Relaxed structures from a DFT study of Mn on Cu's site at the coherent twin boundary on (111) in Cu (Fm-3m)

They can include metastable forms and reference structures, such as a clean host or a free molecule. Learned potentials proposed many of the starting structures, and made any amorphous part.

A guest at one site (Cu191Mn, net moment 4.2 μB), relaxed in r2SCAN:
192
Lattice="7.5852 -4.3793 0 0 8.7586 0 0 0 33.0426" pbc="T T T"
Cu 5.057 -2.92 2.059
Cu 7.559 -2.919 2.059
Cu 3.806 -0.753 2.059
Cu 6.321 -0.73 2.059
Mn 2.528 1.46 2.058
Cu 5.083 1.46 2.059
Cu 6.321 3.649 2.059
Cu 1.251 3.672 2.059
Cu 3.806 3.672 2.059
Cu 0 5.839 2.059
Cu 2.528 5.839 2.059
Cu 1.251 8.006 2.059
Cu 2.528 -1.452 4.126
Cu 5.065 -1.463 4.131
Cu 6.328 0.725 4.131
Cu 0.007 2.916 4.126
Cu 5.05 2.916 4.126
Cu 7.577 2.916 4.131
Cu 1.265 5.118 4.131
Cu 3.791 5.118 4.131
Cu 6.314 5.104 4.131
Cu 1.249 0.721 4.153
Cu 3.808 0.721 4.153
Cu 2.528 2.937 4.153
Cu 3.793 -2.186 6.193
Cu 6.324 -2.192 6.193
Cu 2.528 0 6.202
Cu 5.065 -0.005 6.204
Cu 1.264 2.19 6.202
Cu 3.793 2.19 6.202
Cu 6.318 2.187 6.193
Cu 0.003 4.378 6.193
Cu 2.528 4.389 6.204
Cu 5.053 4.378 6.193
Cu 7.577 4.374 6.204
Cu 1.264 6.573 6.193
Cu 5.057 -2.92 8.263
Cu 1.263 -0.73 8.265
Cu 3.794 -0.73 8.265
Cu 6.325 -0.732 8.267
Cu 0 1.459 8.265
Cu 2.528 1.46 8.269
Cu 5.057 1.459 8.265
Cu 6.317 3.647 8.267
Cu 1.265 3.65 8.265
Cu 3.792 3.65 8.265
Cu 0 5.839 8.263
Cu 2.528 5.843 8.267
Cu 3.793 -2.189 10.332
Cu 6.321 -2.19 10.332
Cu 0 0 10.331
Cu 2.528 -0.001 10.332
Cu 5.057 0 10.331
Cu 1.264 2.19 10.332
Cu 3.793 2.19 10.332
Cu 6.321 2.189 10.332
Cu 0.001 4.379 10.332
Cu 2.528 4.38 10.331
Cu 5.056 4.379 10.332
Cu 1.264 6.569 10.332
Cu 6.321 -3.65 12.393
Cu 2.528 -1.46 12.394
Cu 5.057 -1.46 12.393
Cu 1.264 0.73 12.393
Cu 3.793 0.73 12.393
Cu 6.321 0.729 12.393
Cu 0 2.92 12.394
Cu 2.528 2.92 12.393
Cu 5.057 2.92 12.394
Cu 1.265 5.109 12.393
Cu 3.792 5.109 12.393
Cu 0 7.299 12.393
Cu 5.057 -2.92 14.455
Cu 1.264 -0.73 14.455
Cu 3.793 -0.73 14.455
Cu 6.321 -0.73 14.456
Cu 0 1.46 14.455
Cu 2.528 1.46 14.456
Cu 5.057 1.46 14.455
Cu 1.264 3.649 14.455
Cu 3.793 3.649 14.455
Cu 6.321 3.649 14.456
Cu 0 5.839 14.455
Cu 2.528 5.839 14.456
Cu 3.793 -2.19 16.518
Cu 6.321 -2.19 16.518
Cu 0 0 16.518
Cu 2.528 0 16.518
Cu 5.056 0 16.518
Cu 1.264 2.19 16.518
Cu 3.793 2.19 16.518
Cu 6.321 2.189 16.518
Cu 0 4.379 16.518
Cu 2.528 4.379 16.518
Cu 5.057 4.379 16.518
Cu 1.264 6.569 16.518
Cu 6.321 -3.65 18.58
Cu 2.528 -1.46 18.58
Cu 5.057 -1.46 18.58
Cu 1.264 0.73 18.58
Cu 3.793 0.73 18.58
Cu 6.321 0.73 18.58
Cu 0 2.92 18.58
Cu 2.528 2.919 18.58
Cu 5.057 2.92 18.58
Cu 1.264 5.109 18.58
Cu 3.792 5.109 18.58
Cu 0 7.299 18.58
Cu 5.057 -2.92 20.641
Cu 1.264 -0.73 20.642
Cu 3.793 -0.73 20.642
Cu 6.321 -0.73 20.643
Cu 0 1.46 20.642
Cu 2.528 1.46 20.642
Cu 5.057 1.46 20.642
Cu 1.264 3.649 20.642
Cu 3.793 3.649 20.642
Cu 6.321 3.65 20.643
Cu 0 5.839 20.641
Cu 2.528 5.839 20.643
Cu 3.793 -2.19 22.703
Cu 6.321 -2.19 22.703
Cu 0 0 22.704
Cu 2.528 0 22.703
Cu 5.057 0 22.704
Cu 1.264 2.19 22.703
Cu 3.793 2.19 22.703
Cu 6.321 2.189 22.703
Cu 0 4.38 22.703
Cu 2.528 4.379 22.704
Cu 5.057 4.38 22.703
Cu 1.264 6.569 22.703
Cu 6.321 -3.65 24.771
Cu 2.528 -1.46 24.77
Cu 5.057 -1.46 24.771
Cu 1.265 0.73 24.769
Cu 3.792 0.73 24.769
Cu 6.321 0.73 24.771
Cu 0 2.92 24.77
Cu 2.528 2.919 24.769
Cu 5.057 2.92 24.77
Cu 1.264 5.109 24.771
Cu 3.792 5.109 24.771
Cu 0 7.299 24.771
Cu 3.792 -2.19 26.838
Cu 6.321 -2.189 26.838
Cu 0.001 0.001 26.836
Cu 2.528 -0.001 26.836
Cu 5.055 0.001 26.836
Cu 1.264 2.19 26.836
Cu 3.793 2.19 26.836
Cu 6.321 2.19 26.838
Cu 0 4.379 26.838
Cu 2.528 4.378 26.836
Cu 5.057 4.379 26.838
Cu 1.264 6.569 26.838
Cu 5.057 -2.92 28.901
Cu 1.265 -0.731 28.899
Cu 3.792 -0.731 28.899
Cu 6.317 -0.728 28.897
Cu 0 1.461 28.899
Cu 2.528 1.46 28.895
Cu 5.057 1.461 28.899
Cu 1.263 3.649 28.899
Cu 3.794 3.649 28.899
Cu 6.325 3.652 28.897
Cu 0 5.839 28.901
Cu 2.528 5.834 28.897
Cu 6.324 -3.647 30.966
Cu 5.053 -1.458 30.966
Cu 7.576 -1.455 30.955
Cu 1.264 0.73 30.956
Cu 3.792 0.73 30.956
Cu 6.318 0.732 30.966
Cu 2.528 2.919 30.956
Cu 5.065 2.925 30.955
Cu 1.264 5.105 30.966
Cu 3.793 5.105 30.966
Cu 0.004 7.3 30.966
Cu 2.528 7.289 30.955
Cu 6.314 -2.184 33.029
Cu 0.007 0.004 33.034
Cu 2.528 -0.017 33.006
Cu 5.05 0.004 33.034
Cu 7.577 0.003 33.029
Cu 1.249 2.198 33.006
Cu 3.808 2.198 33.006
Cu 6.328 2.195 33.029
Cu 2.528 4.371 33.034
Cu 5.065 4.382 33.029
Cu 1.265 6.56 33.029
Cu 3.791 6.56 33.029

A guest at one site (Cu191Mn, net moment 4.3 μB), relaxed in r2SCAN:
192
Lattice="7.5852 -4.3793 0 0 8.7586 0 0 0 33.0426" pbc="T T T"
Cu 1.265 -0.731 2.048
Cu 3.792 -0.731 2.048
Cu 6.317 -0.728 2.047
Cu 0 1.461 2.048
Cu 2.528 1.46 2.043
Cu 5.057 1.461 2.048
Cu 1.263 3.649 2.048
Cu 3.794 3.649 2.048
Cu 6.325 3.652 2.047
Cu 2.528 5.835 2.047
Cu 5.057 -2.92 2.052
Cu 0 5.839 2.052
Cu 6.325 -3.647 4.116
Cu 5.053 -1.458 4.116
Cu 7.577 -1.455 4.104
Cu 1.264 0.73 4.105
Cu 3.793 0.73 4.105
Cu 6.317 0.732 4.116
Cu 2.528 2.92 4.105
Cu 5.065 2.924 4.104
Cu 1.264 5.105 4.116
Cu 3.793 5.105 4.116
Cu 0.004 7.301 4.116
Cu 2.528 7.289 4.104
Cu 6.313 -2.183 6.178
Cu 0.01 0.006 6.185
Cu 2.528 -0.017 6.154
Cu 5.047 0.006 6.185
Cu 7.575 0.003 6.178
Cu 1.249 2.198 6.154
Cu 3.807 2.198 6.154
Cu 6.329 2.197 6.178
Cu 2.528 4.368 6.185
Cu 5.067 4.383 6.178
Cu 1.266 6.559 6.178
Cu 3.79 6.559 6.178
Cu 5.057 -2.92 8.255
Cu 7.557 -2.912 8.255
Cu 3.8 -0.758 8.255
Cu 6.316 -0.727 8.255
Mn 2.528 1.46 8.255
Cu 5.084 1.467 8.255
Cu 1.244 3.67 8.255
Cu 3.813 3.67 8.255
Cu 6.326 3.652 8.255
Cu 0 5.839 8.255
Cu 2.528 5.833 8.255
Cu 1.257 8.001 8.255
Cu 6.313 -2.183 10.333
Cu 0.01 0.006 10.325
Cu 5.047 0.006 10.325
Cu 7.575 0.003 10.333
Cu 6.329 2.197 10.333
Cu 2.528 4.368 10.325
Cu 5.067 4.383 10.333
Cu 1.266 6.559 10.333
Cu 3.79 6.559 10.333
Cu 2.528 -0.017 10.356
Cu 1.249 2.198 10.356
Cu 3.807 2.198 10.356
Cu 6.325 -3.647 12.394
Cu 5.053 -1.458 12.394
Cu 7.577 -1.455 12.406
Cu 1.264 0.73 12.405
Cu 3.793 0.73 12.405
Cu 6.317 0.732 12.394
Cu 2.528 2.92 12.405
Cu 5.065 2.924 12.406
Cu 1.264 5.105 12.394
Cu 3.793 5.105 12.394
Cu 0.004 7.301 12.394
Cu 2.528 7.289 12.406
Cu 5.057 -2.92 14.458
Cu 1.265 -0.731 14.462
Cu 3.792 -0.731 14.462
Cu 6.317 -0.728 14.463
Cu 0 1.461 14.462
Cu 2.528 1.46 14.467
Cu 5.057 1.461 14.462
Cu 1.263 3.649 14.462
Cu 3.794 3.649 14.462
Cu 6.325 3.652 14.463
Cu 0 5.839 14.458
Cu 2.528 5.835 14.463
Cu 3.792 -2.19 16.523
Cu 6.321 -2.189 16.523
Cu 0.001 0.001 16.525
Cu 2.528 -0.001 16.525
Cu 5.056 0.001 16.525
Cu 1.264 2.19 16.525
Cu 3.793 2.19 16.525
Cu 6.321 2.19 16.523
Cu 0 4.379 16.523
Cu 2.528 4.378 16.525
Cu 5.057 4.379 16.523
Cu 1.264 6.569 16.523
Cu 6.321 -3.65 18.585
Cu 2.528 -1.46 18.587
Cu 5.057 -1.46 18.585
Cu 1.264 0.73 18.587
Cu 3.792 0.73 18.587
Cu 6.321 0.73 18.585
Cu 0 2.92 18.587
Cu 2.528 2.919 18.587
Cu 5.057 2.92 18.587
Cu 1.264 5.109 18.585
Cu 3.792 5.109 18.585
Cu 0 7.299 18.585
Cu 5.057 -2.92 20.647
Cu 1.264 -0.73 20.648
Cu 3.793 -0.73 20.648
Cu 6.321 -0.73 20.648
Cu 0 1.46 20.648
Cu 2.528 1.46 20.649
Cu 5.057 1.46 20.648
Cu 1.264 3.65 20.648
Cu 3.792 3.65 20.648
Cu 6.321 3.65 20.648
Cu 0 5.839 20.647
Cu 2.528 5.839 20.648
Cu 3.793 -2.19 22.709
Cu 6.321 -2.19 22.709
Cu 0 0 22.71
Cu 2.528 0 22.71
Cu 5.057 0 22.71
Cu 1.264 2.19 22.71
Cu 3.793 2.19 22.71
Cu 6.321 2.19 22.709
Cu 0 4.38 22.709
Cu 2.528 4.379 22.71
Cu 5.057 4.38 22.709
Cu 1.264 6.569 22.709
Cu 6.321 -3.65 24.776
Cu 2.528 -1.46 24.776
Cu 5.057 -1.46 24.776
Cu 1.264 0.73 24.776
Cu 3.792 0.73 24.776
Cu 6.321 0.73 24.776
Cu 0 2.92 24.776
Cu 2.528 2.919 24.776
Cu 5.057 2.92 24.776
Cu 1.264 5.109 24.776
Cu 3.792 5.109 24.776
Cu 0 7.299 24.776
Cu 3.793 -2.19 26.843
Cu 6.321 -2.19 26.843
Cu 0 0 26.843
Cu 2.528 0 26.843
Cu 5.057 0 26.843
Cu 1.264 2.19 26.843
Cu 3.793 2.19 26.843
Cu 6.321 2.19 26.843
Cu 0 4.38 26.843
Cu 2.528 4.379 26.843
Cu 5.057 4.38 26.843
Cu 1.264 6.569 26.843
Cu 5.057 -2.92 28.905
Cu 1.264 -0.73 28.905
Cu 3.793 -0.73 28.905
Cu 6.321 -0.73 28.904
Cu 0 1.46 28.905
Cu 2.528 1.46 28.904
Cu 5.057 1.46 28.905
Cu 1.264 3.65 28.905
Cu 3.792 3.65 28.905
Cu 6.321 3.65 28.904
Cu 0 5.839 28.905
Cu 2.528 5.839 28.904
Cu 6.321 -3.65 30.967
Cu 2.528 -1.46 30.966
Cu 5.057 -1.46 30.967
Cu 1.264 0.73 30.966
Cu 3.792 0.73 30.966
Cu 6.321 0.73 30.967
Cu 0 2.92 30.966
Cu 2.528 2.919 30.966
Cu 5.057 2.92 30.966
Cu 1.264 5.109 30.967
Cu 3.792 5.109 30.967
Cu 0 7.299 30.967
Cu 3.792 -2.19 33.03
Cu 6.321 -2.189 33.03
Cu 0.001 0.001 33.028
Cu 2.528 -0.001 33.027
Cu 5.056 0.001 33.028
Cu 1.264 2.19 33.027
Cu 3.793 2.19 33.027
Cu 6.321 2.19 33.03
Cu 0 4.379 33.03
Cu 2.528 4.378 33.028
Cu 5.057 4.379 33.03
Cu 1.264 6.569 33.03

A guest at one site (Cu191Mn, net moment 4.2 μB), relaxed in r2SCAN:
192
Lattice="7.5852 -4.3793 0 0 8.7586 0 0 0 33.0426" pbc="T T T"
Cu 5.048 -2.915 2.041
Cu 1.264 -0.73 2.043
Cu 0 1.46 2.043
Cu 2.537 1.465 2.041
Cu 6.321 3.649 2.043
Cu 0 5.829 2.041
Cu 3.79 -0.728 2.052
Cu 6.32 -0.734 2.052
Cu 5.06 1.461 2.052
Cu 1.265 3.646 2.052
Cu 3.795 3.652 2.052
Cu 2.525 5.84 2.052
Cu 6.306 -3.641 4.093
Cu 2.521 -1.456 4.12
Cu 5.049 -1.457 4.115
Cu 1.279 0.738 4.093
Cu 3.799 0.735 4.115
Cu 6.322 0.721 4.115
Cu 0 2.912 4.12
Cu 2.536 2.923 4.115
Cu 5.064 2.924 4.12
Cu 1.263 5.101 4.115
Cu 3.786 5.115 4.115
Cu 0 7.282 4.093
Cu 3.792 -2.19 6.186
Cu 6.307 -2.167 6.186
Mn 0 0 6.191
Cu 2.555 0 6.186
Cu 5.057 0 6.186
Cu 1.278 2.213 6.186
Cu 3.793 2.19 6.186
Cu 6.308 2.166 6.186
Cu 0 4.379 6.186
Cu 2.528 4.379 6.186
Cu 5.03 4.38 6.186
Cu 1.277 6.546 6.186
Cu 5.064 -2.923 8.26
Cu 1.281 -0.74 8.285
Cu 3.799 -0.734 8.262
Cu 6.321 -0.722 8.262
Cu 0 1.479 8.285
Cu 2.522 1.456 8.26
Cu 5.05 1.456 8.262
Cu 3.786 3.645 8.262
Cu 6.304 3.64 8.285
Cu 1.264 3.657 8.262
Cu 0 5.847 8.26
Cu 2.535 5.835 8.262
Cu 3.791 -2.189 10.331
Cu 6.317 -2.187 10.339
Cu 0 0 10.337
Cu 2.533 0.002 10.339
Cu 5.057 0 10.333
Cu 1.268 2.193 10.339
Cu 3.794 2.19 10.331
Cu 6.321 2.185 10.339
Cu 0 4.378 10.331
Cu 2.528 4.379 10.333
Cu 5.052 4.381 10.339
Cu 1.265 6.564 10.339
Cu 6.321 -3.649 12.397
Cu 2.527 -1.459 12.397
Cu 5.054 -1.459 12.397
Cu 1.265 0.73 12.397
Cu 3.794 0.732 12.397
Cu 6.322 0.728 12.397
Cu 0 2.918 12.397
Cu 2.531 2.92 12.397
Cu 5.058 2.92 12.397
Cu 1.264 5.107 12.397
Cu 3.791 5.111 12.397
Cu 0 7.298 12.397
Cu 5.057 -2.92 14.459
Cu 1.264 -0.73 14.459
Cu 3.792 -0.729 14.459
Cu 6.321 -0.731 14.459
Cu 0 1.46 14.459
Cu 2.528 1.46 14.459
Cu 5.058 1.46 14.459
Cu 1.264 3.648 14.459
Cu 3.793 3.65 14.459
Cu 6.321 3.649 14.459
Cu 0 5.839 14.459
Cu 2.528 5.84 14.459
Cu 3.793 -2.19 16.522
Cu 6.321 -2.19 16.522
Cu 0 0 16.521
Cu 2.528 0 16.522
Cu 5.057 0 16.521
Cu 1.264 2.189 16.522
Cu 3.793 2.19 16.522
Cu 6.321 2.19 16.522
Cu 0 4.379 16.522
Cu 2.528 4.379 16.521
Cu 5.057 4.379 16.522
Cu 1.264 6.569 16.522
Cu 6.321 -3.65 18.584
Cu 2.528 -1.46 18.584
Cu 5.057 -1.46 18.584
Cu 1.264 0.73 18.584
Cu 3.793 0.73 18.584
Cu 6.321 0.73 18.584
Cu 0 2.92 18.584
Cu 2.528 2.92 18.584
Cu 5.057 2.92 18.584
Cu 1.265 5.109 18.584
Cu 3.792 5.109 18.584
Cu 0 7.299 18.584
Cu 5.057 -2.92 20.645
Cu 1.264 -0.73 20.646
Cu 3.793 -0.73 20.646
Cu 6.321 -0.73 20.646
Cu 0 1.46 20.646
Cu 2.528 1.46 20.645
Cu 5.057 1.46 20.646
Cu 1.264 3.65 20.646
Cu 3.792 3.649 20.646
Cu 6.321 3.649 20.646
Cu 0 5.839 20.645
Cu 2.529 5.839 20.646
Cu 3.793 -2.19 22.707
Cu 6.321 -2.19 22.707
Cu 0 0 22.707
Cu 2.528 0 22.707
Cu 5.057 0 22.708
Cu 1.264 2.19 22.707
Cu 3.792 2.19 22.707
Cu 6.321 2.19 22.707
Cu 0 4.38 22.707
Cu 2.528 4.379 22.708
Cu 5.057 4.379 22.707
Cu 1.264 6.569 22.707
Cu 6.321 -3.649 24.774
Cu 2.528 -1.46 24.774
Cu 5.057 -1.46 24.775
Cu 1.264 0.73 24.774
Cu 3.793 0.73 24.775
Cu 6.321 0.73 24.775
Cu 0 2.92 24.774
Cu 2.528 2.92 24.775
Cu 5.057 2.92 24.774
Cu 1.264 5.109 24.775
Cu 3.792 5.109 24.775
Cu 0 7.299 24.774
Cu 3.792 -2.19 26.841
Cu 6.321 -2.19 26.841
Cu 0 0 26.84
Cu 2.528 0 26.841
Cu 5.057 0 26.842
Cu 1.264 2.19 26.841
Cu 3.793 2.19 26.841
Cu 6.321 2.19 26.841
Cu 0 4.379 26.841
Cu 2.528 4.379 26.842
Cu 5.057 4.379 26.841
Cu 1.264 6.569 26.841
Cu 5.057 -2.919 28.902
Cu 1.264 -0.73 28.902
Cu 3.793 -0.73 28.903
Cu 6.321 -0.73 28.903
Cu 0 1.459 28.902
Cu 2.529 1.46 28.902
Cu 5.057 1.46 28.903
Cu 1.264 3.649 28.903
Cu 3.793 3.649 28.903
Cu 6.321 3.65 28.902
Cu 0 5.839 28.902
Cu 2.528 5.839 28.903
Cu 6.32 -3.649 30.964
Cu 2.527 -1.459 30.964
Cu 5.056 -1.46 30.966
Cu 1.265 0.73 30.964
Cu 3.793 0.73 30.966
Cu 6.321 0.73 30.966
Cu 0 2.918 30.964
Cu 2.529 2.919 30.966
Cu 5.058 2.92 30.964
Cu 1.264 5.109 30.966
Cu 3.792 5.109 30.966
Cu 0 7.298 30.964
Cu 3.789 -2.187 33.026
Cu 6.32 -2.19 33.027
Cu 0 0 33.023
Cu 2.529 0.001 33.027
Cu 5.057 0 33.03
Cu 1.265 2.189 33.027
Cu 3.796 2.192 33.026
Cu 6.322 2.189 33.027
Cu 0 4.375 33.026
Cu 2.528 4.379 33.03
Cu 5.056 4.38 33.027
Cu 1.264 6.568 33.027

A guest at one site (Cu191Mn, net moment 4.2 μB), relaxed in r2SCAN:
192
Lattice="7.5852 -4.3793 0 0 8.7586 0 0 0 33.0426" pbc="T T T"
Cu 7.57 -2.911 2.028
Cu 2.543 1.468 2.028
Cu 1.264 8.011 2.028
Cu 5.05 -2.914 2.051
Cu 3.786 -0.726 2.055
Cu 6.313 -0.727 2.051
Cu 5.063 1.465 2.051
Cu 1.264 3.641 2.055
Cu 3.8 3.653 2.051
Cu 6.328 3.653 2.055
Cu 0.001 5.831 2.051
Cu 2.527 5.831 2.051
Cu 5.057 -1.46 4.123
Cu 7.572 -1.437 4.123
Mn 1.264 0.73 4.123
Cu 3.819 0.73 4.123
Cu 6.321 0.73 4.123
Cu 2.542 2.942 4.123
Cu 5.057 2.92 4.123
Cu 7.572 2.897 4.123
Cu 1.264 5.109 4.123
Cu 3.793 5.109 4.123
Cu 6.295 5.109 4.123
Cu 2.542 7.276 4.123
Cu 3.8 -2.193 6.194
Cu 6.328 -2.194 6.19
Cu 2.544 -0.009 6.217
Cu 5.064 -0.005 6.194
Cu 1.264 2.207 6.217
Cu 3.786 2.186 6.19
Cu 6.313 2.186 6.194
Cu 0.001 4.388 6.194
Cu 2.527 4.388 6.194
Cu 5.05 4.374 6.194
Cu 7.57 4.37 6.217
Cu 1.264 6.577 6.19
Cu 1.264 -0.73 8.271
Cu 3.801 -0.735 8.274
Cu 6.324 -0.731 8.263
Cu 0 1.46 8.271
Cu 2.528 1.46 8.271
Cu 5.054 1.457 8.263
Cu 7.584 1.463 8.263
Cu 3.789 3.648 8.263
Cu 6.312 3.645 8.274
Cu 1.264 3.659 8.274
Cu 2.529 5.842 8.263
Cu 5.059 5.837 8.263
Cu 6.32 -2.189 10.333
Cu 2.529 -0.001 10.335
Cu 5.059 0.001 10.335
Cu 7.584 0.001 10.335
Cu 1.264 2.191 10.335
Cu 3.794 2.19 10.333
Cu 6.321 2.188 10.335
Cu 2.53 4.38 10.335
Cu 5.055 4.38 10.335
Cu 7.584 4.379 10.335
Cu 1.264 6.568 10.333
Cu 3.793 6.567 10.335
Cu 6.321 -3.649 12.395
Cu 2.528 -1.46 12.395
Cu 5.056 -1.459 12.394
Cu 1.264 0.73 12.395
Cu 3.793 0.73 12.395
Cu 6.321 0.73 12.397
Cu 0 2.919 12.395
Cu 2.529 2.919 12.395
Cu 5.057 2.92 12.394
Cu 1.264 5.109 12.394
Cu 3.793 5.109 12.397
Cu 0 7.299 12.395
Cu 5.057 -2.919 14.458
Cu 1.264 -0.73 14.458
Cu 3.792 -0.73 14.458
Cu 6.321 -0.73 14.458
Cu 0 1.46 14.458
Cu 2.528 1.46 14.458
Cu 5.057 1.46 14.458
Cu 1.264 3.649 14.458
Cu 3.793 3.649 14.458
Cu 6.321 3.65 14.458
Cu 0 5.839 14.458
Cu 2.528 5.839 14.458
Cu 3.792 -2.19 16.52
Cu 6.321 -2.19 16.52
Cu 0 0 16.52
Cu 2.528 0 16.52
Cu 5.057 0 16.52
Cu 1.264 2.19 16.52
Cu 3.792 2.189 16.52
Cu 6.321 2.189 16.52
Cu 0 4.379 16.52
Cu 2.529 4.379 16.52
Cu 5.057 4.38 16.52
Cu 1.264 6.569 16.52
Cu 6.321 -3.649 18.582
Cu 2.528 -1.46 18.582
Cu 5.057 -1.46 18.581
Cu 1.264 0.73 18.582
Cu 3.793 0.73 18.582
Cu 6.321 0.73 18.582
Cu 0 2.919 18.582
Cu 2.528 2.919 18.582
Cu 5.057 2.92 18.581
Cu 1.264 5.109 18.581
Cu 3.793 5.109 18.582
Cu 0 7.299 18.582
Cu 5.057 -2.919 20.644
Cu 1.264 -0.73 20.644
Cu 3.793 -0.73 20.644
Cu 6.321 -0.73 20.644
Cu 0 1.46 20.644
Cu 2.528 1.46 20.644
Cu 5.057 1.46 20.644
Cu 1.264 3.65 20.644
Cu 3.793 3.649 20.644
Cu 6.321 3.649 20.644
Cu 0 5.839 20.644
Cu 2.528 5.839 20.644
Cu 3.793 -2.19 22.705
Cu 6.321 -2.19 22.706
Cu 0 0 22.705
Cu 2.529 0 22.705
Cu 5.057 0 22.705
Cu 1.264 2.19 22.705
Cu 3.792 2.189 22.706
Cu 6.321 2.189 22.705
Cu 0 4.379 22.705
Cu 2.529 4.379 22.705
Cu 5.057 4.379 22.705
Cu 1.264 6.569 22.706
Cu 6.321 -3.65 24.772
Cu 2.529 -1.46 24.772
Cu 5.057 -1.46 24.772
Cu 1.264 0.73 24.771
Cu 3.793 0.73 24.772
Cu 6.321 0.73 24.773
Cu 0 2.92 24.772
Cu 2.528 2.92 24.772
Cu 5.057 2.92 24.772
Cu 1.264 5.109 24.772
Cu 3.793 5.109 24.773
Cu 0 7.299 24.772
Cu 3.793 -2.19 26.84
Cu 6.321 -2.19 26.839
Cu 0.001 0 26.838
Cu 2.528 0 26.838
Cu 5.057 0 26.84
Cu 1.264 2.189 26.838
Cu 3.793 2.19 26.839
Cu 6.321 2.19 26.84
Cu 0 4.379 26.84
Cu 2.528 4.379 26.84
Cu 5.057 4.379 26.84
Cu 1.264 6.569 26.839
Cu 5.057 -2.919 28.901
Cu 1.264 -0.73 28.9
Cu 3.791 -0.729 28.9
Cu 6.321 -0.73 28.901
Cu 0 1.46 28.9
Cu 2.529 1.46 28.9
Cu 5.057 1.46 28.901
Cu 1.264 3.648 28.9
Cu 3.793 3.649 28.901
Cu 6.322 3.65 28.9
Cu 0 5.839 28.901
Cu 2.528 5.839 28.901
Cu 6.321 -3.648 30.963
Cu 5.053 -1.457 30.962
Cu 7.584 -1.46 30.963
Cu 1.264 0.73 30.959
Cu 3.793 0.731 30.963
Cu 6.321 0.73 30.966
Cu 2.529 2.919 30.963
Cu 5.061 2.922 30.962
Cu 1.264 5.105 30.962
Cu 3.793 5.109 30.966
Cu 0.001 7.298 30.963
Cu 2.528 7.298 30.963
Cu 3.789 -2.188 33.03
Cu 6.312 -2.185 33.019
Cu 0 0 33.02
Cu 2.528 0 33.02
Cu 5.054 0.002 33.03
Cu 1.264 2.19 33.02
Cu 3.801 2.195 33.019
Cu 6.325 2.191 33.03
Cu -0.001 4.376 33.03
Cu 2.529 4.376 33.03
Cu 5.06 4.382 33.03
Cu 1.264 6.559 33.019
